Relaxed structures: Fm-3m Al(100) on Pm-3m BaMoO3(100)

2 cells of Al(100) on 1 of BaMoO3(100), with [010] along [010]; the film is strained by +1.3% and +1.3% in the plane and −1.3% along its normal. The learned potential PET-MAD placed the film on the substrate, for up to three pairs of terminations. DFT then relaxed up to 6 Å on each side of the interface, with the rest of the substrate held and the rest of the film rigid, and the same atoms of each slab alone.

The interface (Al12Ba3Mo3O9), relaxed in r2SCAN+rVV10:
27
Lattice="4.0299 0 0 0 4.0299 0 0 0 35.84" pbc="T T F"
O 2.015 2.011 6.919
Ba 0.002 4.027 7.001
O 0.001 2.013 8.912
Mo 2.015 2.013 8.929
O 2.018 4.027 8.911
O 2.017 2.016 10.964
Ba 4.027 4.026 10.967
O 0 2.014 12.963
Mo 2.015 2.014 12.98
O 2.015 4.029 12.963
O 2.016 2.014 14.959
Ba 0.001 4.029 15.072
O 0.001 2.014 16.98
O 2.016 4.029 16.98
Mo 2.016 2.014 17.172
Al 0.001 2.014 18.929
Al 2.017 4.029 18.929
Al 0.003 4.029 20.901
Al 2.018 2.014 21.02
Al 0.003 2.014 22.992
Al 2.018 4.029 22.992
Al 2.019 2.014 25.072
Al 0.004 4.029 25.072
Al 0.004 2.013 27.064
Al 2.019 4.028 27.064
Al 2.02 2.012 29.073
Al 0.005 4.027 29.073

The strained slab of Fm-3m Al(100) alone (Al12), relaxed in r2SCAN+rVV10:
12
Lattice="4.0299 0 0 0 4.0299 0 0 0 23.04" pbc="T T F"
Al 2.027 0.001 6.436
Al 0.012 2.016 6.436
Al 0.012 0.001 8.435
Al 2.027 2.016 8.435
Al 2.027 0.001 10.424
Al 0.012 2.016 10.424
Al 0.011 0.001 12.517
Al 2.026 2.016 12.517
Al 2.027 0 14.509
Al 0.012 2.015 14.509
Al 2.028 2.014 16.518
Al 0.013 4.029 16.518

The interface (Al12Ba3Mo3O9), relaxed in r2SCAN+rVV10:
27
Lattice="4.0299 0 0 0 4.0299 0 0 0 38.4" pbc="T T F"
O 0.001 2.014 7.504
O 2.017 4.027 7.502
Mo 2.016 2.017 7.589
O 2.017 2.012 9.522
Ba 4.028 4.029 9.457
O 0.001 2.014 11.539
O 2.018 4.029 11.538
Mo 2.015 2.015 11.551
O 2.015 2.015 13.523
Ba 0.001 0 13.583
O 2.016 0 15.573
O 0.001 2.015 15.573
Mo 2.016 2.015 15.601
O 2.016 2.015 17.509
Ba 0.001 0.001 17.758
Al 2.018 0.003 20.997
Al 0.003 2.018 20.997
Al 0.003 0.003 22.986
Al 2.018 2.018 22.98
Al 2.018 0.003 24.963
Al 0.003 2.018 24.963
Al 0.003 0.003 27.056
Al 2.018 2.018 27.056
Al 2.019 0.002 29.048
Al 0.004 2.017 29.048
Al 0.005 0.001 31.057
Al 2.02 2.016 31.057
